Relaxed structures from a DFT study of the intrinsic stacking fault on (111) in a random diamond-cubic Si0.917Sn0.083 alloy

They can include metastable forms and reference structures, such as a clean host or a free molecule. Learned potentials proposed many of the starting structures, and made any amorphous part.

The alloy (Si132Sn12), relaxed in r2SCAN:
144
Lattice="11.7405 -6.7784 0 0 13.5568 0 -1.9568 1.1297 19.2103" pbc="T T T"
Si 9.834 -1.125 0.347
Si 0.016 2.244 0.345
Si 7.833 2.306 0.256
Si 1.976 5.674 0.386
Si 5.883 5.685 0.408
Si 0.014 9.037 0.423
Si 3.88 9 0.393
Si 7.831 8.966 0.391
Sn 5.993 -1.215 0.481
Si 3.904 2.458 0.489
Si 9.747 5.669 0.464
Si 1.783 12.33 0.473
Si 9.685 -1.236 2.708
Si 0.028 2.242 2.741
Sn 7.808 2.267 2.815
Si 2.096 5.583 2.761
Si 5.868 5.702 2.812
Si 9.78 5.725 2.844
Si 3.885 9.037 2.786
Si 7.781 8.99 2.789
Si 0.055 9.196 2.798
Si 1.933 12.431 2.847
Si 3.888 2.276 2.867
Si 5.827 -1.189 3.034
Si 9.779 -3.47 3.411
Si -0.006 0.025 3.615
Si 3.874 0.007 3.626
Si 1.945 3.376 3.617
Sn 0.001 6.772 3.64
Si 3.933 6.809 3.602
Si 7.815 6.777 3.647
Si 5.823 10.094 3.623
Si 7.83 -0.152 3.653
Si 5.733 3.509 3.68
Si 9.898 3.517 3.66
Si 1.998 10.206 3.651
Sn 9.905 -3.453 5.959
Si 3.878 -0.006 5.991
Si 7.866 0.162 5.957
Si 2.014 3.393 6.009
Si 9.823 3.447 6.024
Si 5.846 3.462 6.029
Si 7.799 6.747 6.031
Si 3.894 6.775 5.986
Si 5.674 10.052 5.965
Si 1.935 10.17 6.036
Si 0.006 13.509 5.991
Si 0.04 6.816 6.194
Si 5.855 1.181 6.603
Si 1.919 1.119 6.763
Si 9.815 1.213 6.816
Si 7.83 4.505 6.817
Si 3.916 4.562 6.808
Si 2.002 7.943 6.849
Si 5.833 7.863 6.811
Si 0.021 11.296 6.835
Si 3.856 11.295 6.817
Sn 7.658 -2.201 6.867
Si 0.184 4.573 6.893
Si 9.791 7.724 6.867
Si 1.771 1.024 9.107
Sn 6.016 1.05 9.151
Si 9.86 1.17 9.168
Si 0.048 4.5 9.23
Si 7.854 4.55 9.21
Si 3.89 4.722 9.171
Si 1.986 7.944 9.222
Si 5.865 7.938 9.178
Si 9.762 7.865 9.234
Si 0 11.278 9.22
Si 3.903 11.262 9.214
Si 7.837 -2.318 9.386
Si 9.817 -1.104 9.845
Si -0.05 2.228 9.984
Sn 3.754 2.317 10.001
Si 9.799 5.638 10.022
Si 1.937 5.725 10.031
Si 5.892 5.715 9.973
Si 0.051 9.037 9.992
Si 3.923 9.031 10.022
Si 7.823 8.98 10
Si 1.94 12.389 10.004
Si 5.864 -1.301 10.124
Si 8.023 2.333 10.051
Si 5.871 5.816 12.338
Sn 9.84 -1.12 12.388
Si 0.008 2.185 12.36
Si 7.967 2.218 12.399
Si 9.775 5.611 12.396
Si 2.02 5.674 12.406
Si 0.078 9.05 12.375
Si 7.793 8.998 12.357
Si 3.925 9.072 12.406
Si 1.931 12.4 12.395
Si 5.81 -1.137 12.469
Si 3.723 2.173 12.525
Si 9.782 -3.564 13.067
Si 5.88 -3.396 13.224
Si 3.844 -0.063 13.243
Si 7.729 0.032 13.248
Si 1.868 3.425 13.214
Sn 5.843 3.413 13.181
Si 9.878 3.355 13.194
Si 3.935 6.836 13.198
Si 7.844 6.798 13.168
Si 1.982 10.179 13.185
Si -0.02 13.505 13.168
Si 0.171 6.862 13.274
Si 9.949 3.299 15.549
Si 7.809 6.896 15.528
Si -0.016 13.495 15.542
Sn 9.788 -3.388 15.611
Si 3.878 -0.047 15.607
Si 7.797 0.052 15.612
Si 1.938 3.42 15.568
Si 0.081 6.816 15.638
Si 3.934 6.789 15.584
Si 1.983 10.153 15.571
Si 5.825 10.175 15.599
Si 5.727 3.329 15.713
Si 1.913 1.137 16.211
Si 7.681 -2.179 16.434
Si 5.818 1.098 16.387
Si 9.826 1.098 16.408
Si 3.851 4.545 16.404
Sn 7.862 4.509 16.409
Si 2.009 7.936 16.412
Si 5.867 7.934 16.4
Si 0.067 11.269 16.385
Si 3.884 11.265 16.378
Si 0.128 4.609 16.457
Si 9.793 7.76 16.456
Si 6.021 1.196 18.733
Si 7.802 -2.264 18.813
Si 9.82 1.143 18.822
Sn 1.813 1.214 18.766
Si -0.004 4.583 18.827
Si 3.899 4.586 18.794
Si 1.968 7.898 18.804
Si 5.882 7.877 18.801
Si 9.717 7.863 18.836
Si 3.914 11.097 18.753
Si -0.016 11.265 18.789
Si 7.868 4.564 18.957

The alloy (Si132Sn12), relaxed in r2SCAN:
144
Lattice="11.7405 -6.7784 0 0 13.5568 0 0 -2.2595 19.2122" pbc="T T T"
Si 9.847 -1.079 0.229
Si 0.028 2.255 0.309
Sn 7.842 -4.547 0.429
Si 7.8 2.246 0.438
Si 5.853 5.641 0.392
Si 9.749 5.602 0.449
Si 1.961 5.729 0.384
Si 0.007 9.009 0.443
Si 3.87 9.054 0.41
Si 1.839 12.322 0.431
Si 5.979 -1.184 0.474
Si 3.936 2.409 0.457
Si 11.634 -4.63 2.683
Si 1.964 -1.168 2.794
Sn 9.794 -1.109 2.792
Si 4.052 2.202 2.804
Si 7.803 2.297 2.832
Si 9.73 5.616 2.831
Si 5.845 5.652 2.785
Si 2 5.83 2.77
Si 0.02 9.085 2.832
Si 3.912 9.065 2.814
Si 5.863 -1.159 2.86
Si 7.774 -4.57 3.002
Si 11.73 -6.849 3.44
Si 9.782 -3.536 3.624
Si 3.915 -0.032 3.599
Sn 1.942 3.398 3.624
Si 5.889 3.429 3.626
Si 9.778 3.374 3.626
Si 7.772 6.72 3.633
Si 3.952 6.832 3.62
Si 1.96 10.171 3.626
Si 5.836 -3.396 3.658
Si 7.697 0.098 3.673
Si 0.121 6.903 3.682
Si 9.819 -3.231 5.937
Si 5.835 -3.403 6.012
Sn 0.119 -0.056 5.98
Si 3.979 -0.001 5.997
Si 7.806 0.062 6.024
Si 5.854 3.394 5.999
Si 9.762 3.353 6.016
Si 7.627 6.672 5.973
Si 0.04 6.832 6.039
Si 3.888 6.786 6.017
Si 1.967 10.107 5.998
Si 1.991 3.434 6.182
Si 7.814 -2.214 6.608
Si 3.876 -2.272 6.765
Si 9.785 1.116 6.815
Si 5.878 1.172 6.8
Si 7.798 4.479 6.81
Si 0.025 4.597 6.817
Si 3.954 4.561 6.842
Si 1.979 7.9 6.843
Si 5.804 7.902 6.827
Sn 9.611 -5.583 6.873
Si 2.149 1.189 6.884
Si 0.009 11.112 6.864
Si 3.728 -2.364 9.106
Sn 7.973 -2.342 9.154
Si 2.008 1.114 9.224
Si 9.81 1.164 9.207
Si 5.85 1.333 9.162
Si 11.719 4.478 9.233
Si 0.073 4.558 9.169
Si 3.939 4.557 9.218
Si 7.826 4.551 9.179
Si 1.958 7.886 9.224
Si 5.855 7.868 9.221
Si 9.794 -5.706 9.391
Si 0.034 2.285 9.852
Si 1.91 -1.16 9.981
Sn 5.711 -1.07 9.996
Si 9.979 -1.054 10.044
Si 3.898 2.333 10.024
Si 7.85 2.326 9.973
Si 2.006 5.645 9.997
Si 5.879 5.636 10.024
Si 9.78 5.591 10.012
Si 0.017 9.028 10.017
Si 3.895 8.999 10.007
Si 7.82 -4.695 10.124
Si 7.827 2.424 12.339
Si 1.971 -1.205 12.357
Si 9.922 -1.163 12.388
Si 11.736 2.227 12.389
Sn 0.049 2.273 12.398
Si 3.977 2.279 12.399
Si 9.748 5.608 12.374
Si 2.034 5.661 12.381
Si 5.879 5.678 12.41
Si 3.886 9.012 12.394
Si 7.765 -4.529 12.465
Si 5.678 -1.209 12.518
Si 0.006 -0.177 13.062
Si 5.803 -3.445 13.221
Si 9.671 -3.341 13.244
Si 3.825 0.037 13.228
Sn 7.8 0.02 13.183
Si 5.886 3.44 13.198
Si 9.802 3.4 13.172
Si 0.09 6.755 13.183
Si 3.939 6.793 13.187
Si 7.826 6.773 13.24
Si 1.94 10.118 13.175
Si 2.133 3.468 13.27
Si 9.767 3.485 15.534
Si 0.154 6.704 15.534
Si 5.833 -3.42 15.573
Si 9.735 -3.314 15.607
Sn 0.024 -0.003 15.601
Si 3.899 0.033 15.592
Si 2.046 3.428 15.631
Si 5.885 3.39 15.582
Si 3.939 6.774 15.574
Si 7.764 6.794 15.623
Si 1.944 10.104 15.555
Si 7.682 -0.071 15.715
Si 3.882 -2.258 16.22
Si 9.655 -5.556 16.372
Si 7.743 -2.288 16.43
Si 5.824 1.147 16.423
Sn 9.804 1.098 16.444
Si 0.046 4.501 16.358
Si 7.82 4.529 16.377
Si 3.969 4.557 16.409
Si 2.014 7.872 16.391
Si 5.821 7.921 16.388
Si 2.089 1.229 16.484
Si 0.006 11.145 16.454
Si 9.893 -5.569 18.716
Si 0.039 4.567 18.748
Si 7.839 -2.268 18.811
Sn 3.9 -2.241 18.783
Si 5.872 1.157 18.817
Si 7.826 4.351 18.754
Si 11.688 4.461 18.834
Si 3.935 4.551 18.801
Si 1.911 7.863 18.797
Si 5.753 7.951 18.773
Si 1.989 1.205 18.867
Si 9.794 1.092 19

The alloy (Si132Sn12), relaxed in r2SCAN:
144
Lattice="11.7405 -6.7784 0 0 13.5568 0 1.9568 1.1297 19.2118" pbc="T T T"
Si 1.982 5.697 0.343
Si 0.038 9.052 0.257
Si 11.738 -4.582 0.359
Sn 9.818 -1.131 0.436
Si 3.931 2.419 0.439
Si 5.905 5.67 0.388
Si 7.804 8.969 0.391
Si 3.921 9.082 0.388
Si 5.95 -1.212 0.464
Si 7.776 2.284 0.45
Si 9.749 5.654 0.461
Si 1.817 12.336 0.472
Si 1.853 5.55 2.706
Si 11.695 -4.566 2.769
Si 5.884 -1.124 2.842
Si 3.941 2.266 2.797
Sn 11.759 2.26 2.815
Si 6.012 5.576 2.765
Si 9.767 5.706 2.845
Si 7.795 9.029 2.783
Si 3.955 9.211 2.774
Si 1.943 12.468 2.843
Si 7.781 2.244 2.852
Si 9.738 -1.174 3.006
Si 1.938 3.319 3.424
Si 9.736 -3.455 3.6
Si 3.912 0.012 3.582
Si 5.869 3.377 3.641
Si 9.646 3.487 3.65
Sn 3.916 6.782 3.623
Si 7.836 6.811 3.621
Si 11.731 6.777 3.642
Si 5.908 10.204 3.636
Si 11.741 -0.154 3.656
Si 7.797 0.002 3.66
Si 2.079 10.288 3.692
Si 9.589 -3.499 5.949
Si 3.92 -0.057 5.969
Si 7.796 -0.008 6.013
Si 11.775 0.157 5.961
Sn 2.067 3.332 5.969
Si 5.935 3.395 6.024
Si 9.758 3.452 6.008
Si 11.716 6.749 6.026
Si 7.802 6.778 5.997
Si 1.998 10.22 6.046
Si 5.845 10.167 6.027
Si 3.953 6.82 6.182
Si 9.771 1.181 6.614
Si 7.767 -2.269 6.814
Si 5.827 1.114 6.759
Si 11.737 4.503 6.811
Si 7.838 4.561 6.809
Si 9.746 7.868 6.804
Si 1.986 7.984 6.823
Si 3.936 11.295 6.838
Sn 11.564 -2.2 6.878
Si 1.969 0.944 6.858
Si 4.095 4.577 6.89
Si 5.909 7.945 6.854
Si 5.678 1.02 9.101
Si 7.815 -2.301 9.212
Si 1.938 1.088 9.226
Sn 9.931 1.051 9.159
Si 3.959 4.505 9.23
Si 11.764 4.55 9.207
Si 7.811 4.722 9.169
Si 2.033 7.945 9.175
Si 5.896 7.944 9.226
Si 9.779 7.939 9.173
Si 3.916 11.279 9.221
Si 11.75 -2.319 9.394
Si 1.988 5.676 9.861
Si 11.737 -4.58 10
Si 5.856 -1.169 10.004
Si 3.866 2.232 9.979
Sn 7.663 2.316 9.992
Si 5.858 5.721 10.027
Si 9.809 5.718 9.976
Si 3.965 9.039 10.001
Si 7.837 9.027 10.022
Si 1.973 12.419 10.014
Si 9.776 -1.303 10.121
Si 11.939 2.334 10.054
Si 9.787 5.818 12.342
Si 11.706 -4.56 12.359
Si 5.846 -1.157 12.393
Si 3.927 2.191 12.354
Si 11.883 2.22 12.402
Sn 2.006 5.666 12.409
Si 5.943 5.667 12.402
Si 3.995 9.055 12.387
Si 7.84 9.068 12.405
Si 1.951 12.398 12.387
Si 9.721 -1.138 12.462
Si 7.633 2.174 12.514
Si 1.957 3.212 13.06
Si 9.787 -3.395 13.221
Si 7.759 -0.06 13.228
Si 3.898 -0.044 13.16
Si 5.785 3.423 13.227
Sn 9.753 3.407 13.168
Si 7.849 6.834 13.206
Si 11.76 6.797 13.173
Si 2.049 10.149 13.191
Si 5.905 10.182 13.193
Si 11.623 0.037 13.265
Si 4.1 6.858 13.267
Si 3.903 -0.053 15.533
Si 11.723 6.892 15.535
Si 2.113 10.1 15.542
Si 9.729 -3.376 15.596
Si 7.792 -0.038 15.584
Si 11.682 0.055 15.636
Sn 1.966 3.382 15.6
Si 5.859 3.417 15.59
Si 4.014 6.811 15.625
Si 7.85 6.789 15.597
Si 5.914 10.162 15.582
Si 9.631 3.317 15.698
Si 5.837 1.128 16.225
Si 2.005 7.875 16.324
Si 7.807 -2.258 16.399
Si 11.596 -2.195 16.415
Si 9.694 1.108 16.434
Si 7.781 4.54 16.417
Sn 11.743 4.503 16.42
Si 5.929 7.945 16.433
Si 9.783 7.942 16.398
Si 3.991 11.282 16.363
Si 1.97 0.977 16.455
Si 4.037 4.603 16.461
Si 2.083 7.977 18.689
Si 11.711 -2.413 18.774
Si 7.855 -2.287 18.795
Sn 5.829 1.134 18.793
Si 9.672 1.195 18.808
Si 3.905 4.565 18.833
Si 7.827 4.585 18.809
Si 13.655 7.833 18.836
Si 5.921 7.942 18.838
Si 9.79 7.879 18.796
Si 3.929 11.303 18.758
Si 11.725 4.524 18.972

The alloy (Si132Sn12), relaxed in r2SCAN:
144
Lattice="11.7405 -6.7784 0 0 13.5568 0 0 -2.2595 19.2116" pbc="T T T"
Si 9.826 1.161 0.23
Si 0.007 4.56 0.33
Si 9.778 -5.669 0.352
Sn 7.786 -2.244 0.426
Si 1.837 1.192 0.365
Si 5.979 1.265 0.444
Si 3.941 4.55 0.4
Si 7.838 4.556 0.415
Si 1.954 7.868 0.372
Si 5.857 7.853 0.375
Si 3.861 11.119 0.445
Si 0.032 11.27 0.438
Si 11.637 -2.195 2.711
Si 1.96 0.99 2.709
Si 9.768 -5.633 2.756
Si 3.903 -2.324 2.831
Sn 9.761 1.139 2.796
Si 5.836 1.154 2.823
Si 4.055 4.611 2.769
Si 7.827 4.57 2.808
Si 1.998 7.886 2.782
Si 5.87 7.923 2.77
Si 0.02 11.28 2.804
Si 7.743 -2.277 2.987
Si 11.736 -6.8 3.432
Si 5.82 -3.446 3.641
Si 9.767 -3.364 3.557
Si 3.906 -0.049 3.567
Sn 1.972 3.373 3.618
Si 5.91 3.415 3.616
Si 0.118 6.736 3.646
Si 3.96 6.814 3.612
Si 7.796 6.81 3.558
Si 1.939 10.127 3.617
Si 7.676 -0.038 3.708
Si 9.781 3.549 3.663
Si 9.809 -3.201 5.914
Si 7.634 6.71 5.928
Si 5.838 -3.421 6.018
Sn 0.124 -0.064 5.983
Si 3.975 -0.007 5.988
Si 5.857 3.397 6.004
Si 9.761 3.381 6.047
Si 0.032 6.797 6.027
Si 3.892 6.781 6.023
Si 1.958 10.088 6.004
Si 7.798 0.054 6.065
Si 1.999 3.43 6.188
Si 7.807 -2.22 6.65
Si 3.872 -2.283 6.76
Si 9.788 1.117 6.812
Si 5.869 1.172 6.81
Si 7.793 4.512 6.801
Si 0.022 4.58 6.829
Si 1.969 7.88 6.839
Si 5.808 7.896 6.837
Sn 9.617 -5.562 6.853
Si 2.152 1.185 6.89
Si 3.956 4.558 6.854
Si 0.016 11.111 6.889
Si 3.727 -2.368 9.104
Sn 7.972 -2.348 9.187
Si 2.011 1.111 9.232
Si 9.814 1.165 9.208
Si 5.846 1.332 9.17
Si 0.072 4.548 9.177
Si 3.941 4.555 9.229
Si 7.821 4.568 9.171
Si 1.951 7.878 9.223
Si 5.856 7.862 9.23
Si 11.725 4.48 9.251
Si 9.795 -5.698 9.376
Si 0.035 2.281 9.859
Si 1.918 -1.16 9.993
Sn 5.705 -1.072 10.006
Si 3.899 2.333 10.036
Si 7.85 2.337 9.959
Si 2.003 5.641 9.999
Si 5.878 5.637 10.039
Si 9.78 5.602 10.001
Si 0.018 9.028 10.029
Si 3.891 8.996 10.003
Si 7.821 -4.703 10.134
Si 9.983 -1.054 10.055
Si 7.828 2.437 12.327
Si 1.975 -1.203 12.37
Si 9.925 -1.166 12.402
Si 11.735 2.228 12.402
Sn 0.049 2.269 12.404
Si 3.982 2.278 12.411
Si 9.748 5.62 12.362
Si 2.03 5.656 12.38
Si 5.881 5.679 12.422
Si 3.883 9.008 12.394
Si 7.768 -4.534 12.473
Si 5.676 -1.215 12.529
Si 0.005 -0.179 13.07
Si 5.804 -3.457 13.228
Si 3.829 0.035 13.245
Sn 7.798 0.031 13.163
Si 5.892 3.441 13.21
Si 9.799 3.417 13.165
Si 0.093 6.751 13.197
Si 3.932 6.787 13.185
Si 7.831 6.773 13.247
Si 1.941 10.116 13.183
Si 9.672 -3.351 13.261
Si 2.133 3.464 13.27
Si 9.763 3.517 15.527
Si 0.157 6.697 15.549
Si 5.836 -3.437 15.583
Si 9.735 -3.328 15.63
Sn 0.018 -0.002 15.609
Si 3.906 0.03 15.609
Si 2.044 3.416 15.628
Si 5.89 3.395 15.6
Si 3.928 6.759 15.568
Si 7.771 6.794 15.629
Si 1.946 10.102 15.563
Si 7.687 -0.053 15.692
Si 3.891 -2.267 16.222
Si 9.656 -5.569 16.415
Si 7.744 -2.268 16.399
Sn 9.807 1.131 16.397
Si 5.834 1.151 16.431
Si 0.047 4.483 16.358
Si 3.96 4.544 16.411
Si 7.817 4.55 16.405
Si 2.018 7.871 16.399
Si 5.812 7.888 16.383
Si 2.084 1.221 16.48
Si 0.01 11.153 16.456
Si 7.833 -2.104 18.739
Si 0.02 4.525 18.725
Si 5.74 7.785 18.745
Si 9.878 -5.699 18.753
Sn 3.935 -2.282 18.77
Si 1.98 1.188 18.842
Si 5.884 1.205 18.811
Si 3.914 4.509 18.787
Si 7.829 4.521 18.788
Si 11.71 4.457 18.82
Si 1.921 7.845 18.792
Si 9.808 1.185 18.929

The alloy (Si132Sn12), relaxed in r2SCAN:
144
Lattice="11.7405 -6.7784 0 0 13.5568 0 1.9568 1.1297 19.2115" pbc="T T T"
Si 9.818 1.165 0.231
Si 1.939 7.893 0.333
Sn 7.792 -2.248 0.413
Si 11.752 -2.234 0.355
Si 1.813 1.181 0.394
Si 3.936 4.515 0.369
Si 7.829 4.563 0.418
Si 5.887 7.868 0.359
Si 9.794 7.878 0.367
Si 3.867 11.115 0.435
Si 5.977 1.257 0.452
Si 11.774 4.521 0.467
Si 3.951 4.367 2.724
Si 1.879 7.995 2.713
Si 6.009 7.995 2.738
Si 11.756 -2.291 2.758
Si 1.919 1.081 2.762
Si 5.843 1.113 2.835
Sn 9.745 1.126 2.797
Si 7.794 4.584 2.813
Si 11.758 4.592 2.845
Si 9.806 7.913 2.776
Si 3.904 11.252 2.818
Si 7.785 -2.282 2.967
Si 1.973 3.319 3.417
Si 9.777 -3.4 3.587
Si 11.866 -0.066 3.578
Si 3.868 -0.028 3.555
Si 5.9 3.357 3.629
Si 9.775 3.571 3.639
Sn 3.946 6.772 3.615
Si 7.857 6.828 3.593
Si 11.737 6.816 3.629
Si 1.924 10.195 3.624
Si 7.676 -0.074 3.702
Si 5.85 10.155 3.666
Si 11.774 0.179 5.917
Si 9.605 -3.475 5.951
Si 3.912 -0.07 5.964
Sn 2.085 3.323 5.972
Si 5.939 3.391 6.029
Si 9.773 3.47 6.017
Si 7.811 6.792 5.99
Si 11.717 6.751 6.031
Si 1.961 10.194 6.017
Si 7.79 -0.012 6.054
Si 5.827 10.153 6.06
Si 3.955 6.821 6.188
Si 9.774 1.191 6.617
Si 7.762 -2.276 6.834
Si 5.816 1.111 6.774
Si 11.74 4.507 6.835
Si 7.842 4.571 6.804
Si 9.753 7.885 6.803
Si 1.978 7.975 6.825
Si 3.906 11.279 6.826
Sn 11.583 -2.177 6.862
Si 1.97 0.939 6.87
Si 4.103 4.579 6.898
Si 5.912 7.936 6.874
Si 5.671 1.018 9.112
Si 7.812 -2.308 9.226
Si 1.938 1.087 9.239
Sn 9.934 1.053 9.162
Si 3.963 4.503 9.238
Si 11.767 4.554 9.224
Si 7.811 4.723 9.167
Si 2.03 7.942 9.174
Si 5.897 7.937 9.243
Si 9.777 7.947 9.173
Si 3.898 11.271 9.214
Si 11.754 -2.308 9.383
Si 1.99 5.676 9.865
Si 11.735 -4.57 9.995
Si 5.843 -1.178 10.001
Si 3.864 2.23 9.993
Sn 7.661 2.315 9.993
Si 5.858 5.715 10.04
Si 9.806 5.724 9.974
Si 3.958 9.033 9.998
Si 7.836 9.023 10.041
Si 1.971 12.418 10.032
Si 9.776 -1.305 10.121
Si 11.94 2.334 10.059
Si 9.784 5.826 12.338
Si 11.704 -4.551 12.356
Si 5.838 -1.163 12.392
Si 3.928 2.186 12.367
Si 11.882 2.219 12.404
Sn 2.006 5.662 12.409
Si 5.94 5.664 12.416
Si 3.984 9.047 12.381
Si 7.837 9.067 12.425
Si 1.95 12.395 12.405
Si 9.722 -1.141 12.464
Si 7.635 2.175 12.519
Si 1.959 3.211 13.061
Si 9.79 -3.391 13.24
Si 7.758 -0.064 13.222
Si 3.899 -0.048 13.178
Si 5.788 3.421 13.241
Sn 9.758 3.419 13.163
Si 7.848 6.832 13.219
Si 11.758 6.806 13.166
Si 2.048 10.141 13.203
Si 5.887 10.175 13.189
Si 11.626 0.036 13.263
Si 4.093 6.857 13.276
Si 11.724 6.906 15.524
Si 9.732 -3.371 15.623
Si 3.904 -0.059 15.554
Si 7.79 -0.041 15.579
Si 11.689 0.056 15.632
Sn 1.97 3.386 15.597
Si 5.865 3.418 15.605
Si 4.003 6.807 15.637
Si 7.849 6.786 15.609
Si 2.112 10.085 15.557
Si 5.883 10.148 15.574
Si 9.653 3.337 15.692
Si 5.844 1.126 16.231
Si 7.77 -2.274 16.368
Si 11.616 -2.184 16.422
Si 1.968 0.987 16.448
Si 9.7 1.121 16.397
Si 7.797 4.535 16.425
Sn 11.768 4.525 16.415
Si 1.998 7.865 16.363
Si 5.92 7.933 16.431
Si 9.782 7.942 16.4
Si 3.971 11.272 16.393
Si 4.035 4.601 16.466
Si 9.786 1.284 18.736
Si 1.966 7.904 18.732
Si 7.702 11.181 18.725
Si 11.842 -2.319 18.762
Sn 5.879 1.111 18.784
Si 3.925 4.557 18.824
Si 7.847 4.583 18.8
Si 5.878 7.898 18.814
Si 9.801 7.912 18.781
Si 3.87 11.259 18.782
Si 1.924 14.626 18.809
Si 11.769 4.585 18.953

The alloy (Si132Sn12), relaxed in r2SCAN:
144
Lattice="11.7405 -6.7784 0 0 13.5568 0 -1.9568 1.1297 19.21" pbc="T T T"
Si 9.826 1.173 0.191
Si 0.038 4.521 0.314
Si 1.977 7.893 0.35
Si 9.784 7.856 0.343
Sn 7.791 -2.249 0.406
Si 1.815 1.204 0.434
Si 5.972 1.267 0.447
Si 3.916 4.536 0.422
Si 7.831 4.561 0.423
Si 5.871 7.843 0.382
Si 3.861 11.124 0.427
Si 0.04 11.29 0.464
Sn 9.673 1.2 2.732
Si 0.036 4.332 2.684
Si 9.766 7.855 2.74
Si 2.128 7.992 2.734
Si 1.932 1.117 2.817
Si 5.814 1.158 2.826
Si 3.91 4.533 2.81
Si 7.786 4.597 2.818
Si 5.894 7.9 2.782
Si 0.037 11.331 2.841
Si 3.904 11.283 2.802
Si 7.772 -2.304 2.963
Si 9.792 -3.454 3.445
Si 7.665 -0.053 3.645
Si -0.017 0.016 3.604
Si 3.874 -0.015 3.552
Si 1.987 3.344 3.601
Si 5.865 3.423 3.619
Si 9.761 3.591 3.648
Si 3.971 6.793 3.587
Si 7.817 6.814 3.616
Si 5.806 10.117 3.608
Si 1.975 10.186 3.641
Sn 0.147 6.685 3.668
Sn 9.927 -3.463 5.997
Si 3.887 -0.017 5.956
Si 7.812 0.195 5.964
Si 2.024 3.389 6.009
Si 5.861 3.451 6.008
Si 9.788 3.456 6.027
Si 3.898 6.784 5.985
Si 7.803 6.755 6.024
Si 5.659 10.072 5.965
Si 1.925 10.162 6.043
Si -0.003 13.498 5.994
Si 0.053 6.811 6.219
Si 1.923 1.107 6.746
Si 5.823 1.193 6.655
Si 9.8 1.211 6.796
Si 7.816 4.514 6.837
Si 3.93 4.562 6.789
Si 5.835 7.878 6.806
Si 0.005 11.286 6.833
Si 3.842 11.3 6.825
Sn 7.66 -2.187 6.853
Si 0.202 4.572 6.918
Si 9.791 7.713 6.89
Si 2.007 7.943 6.871
Si 1.777 1.016 9.095
Sn 5.997 1.056 9.19
Si 9.856 1.167 9.154
Si 7.847 4.555 9.226
Si 3.9 4.72 9.157
Si 1.99 7.944 9.24
Si 5.866 7.944 9.175
Si -0.008 11.273 9.219
Si 3.898 11.263 9.222
Si 0.054 4.497 9.25
Si 9.762 7.863 9.252
Si 7.838 -2.311 9.376
Si 9.817 -1.102 9.852
Si -0.039 2.22 9.986
Sn 3.738 2.325 10.016
Si 9.799 5.635 10.035
Si 1.951 5.718 10.034
Si 5.891 5.723 9.977
Si 0.045 9.032 9.992
Si 3.927 9.032 10.033
Si 7.822 8.988 10.001
Si 1.934 12.385 10.004
Si 5.865 -1.306 10.129
Si 8.024 2.331 10.053
Si 5.872 5.825 12.34
Sn 9.832 -1.116 12.399
Si 0.021 2.181 12.363
Si 7.967 2.219 12.403
Si 9.778 5.614 12.407
Si 2.031 5.664 12.409
Si 0.072 9.045 12.375
Si 7.791 9.008 12.359
Si 3.926 9.071 12.418
Si 1.926 12.396 12.394
Si 5.811 -1.142 12.473
Si 3.721 2.175 12.535
Si 9.79 -3.567 13.056
Si 5.875 -3.392 13.244
Si 3.842 -0.067 13.233
Si 1.874 3.422 13.24
Sn 5.842 3.421 13.174
Si 9.875 3.358 13.201
Si 3.934 6.833 13.21
Si 7.845 6.808 13.167
Si 1.973 10.174 13.184
Si -0.015 13.506 13.18
Si 7.716 0.037 13.268
Si 0.179 6.853 13.266
Si 7.813 6.915 15.526
Sn 9.802 -3.391 15.595
Si 3.871 -0.047 15.591
Si 7.779 0.058 15.64
Si 9.938 3.303 15.555
Si 1.956 3.417 15.599
Si 0.09 6.803 15.628
Si 3.934 6.784 15.597
Si 1.969 10.145 15.569
Si 5.814 10.184 15.624
Si -0.009 13.496 15.555
Si 5.732 3.341 15.706
Si 1.926 1.128 16.235
Si 7.701 -2.188 16.416
Si 5.783 1.12 16.396
Si 9.836 1.086 16.374
Si 3.874 4.544 16.439
Sn 7.856 4.532 16.401
Si 2.008 7.926 16.416
Si 5.861 7.94 16.396
Si 0.057 11.267 16.39
Si 3.853 11.273 16.381
Si 0.134 4.598 16.458
Si 9.804 7.768 16.455
Si 9.817 1.125 18.75
Si 5.87 1.288 18.73
Si 3.784 11.166 18.742
Si 7.93 -2.33 18.754
Sn 1.956 1.124 18.791
Si 0.033 4.554 18.81
Si 3.916 4.599 18.825
Si 9.766 7.849 18.821
Si 1.967 7.888 18.793
Si 5.874 7.903 18.774
Si -0.04 11.252 18.778
Si 7.859 4.593 18.935
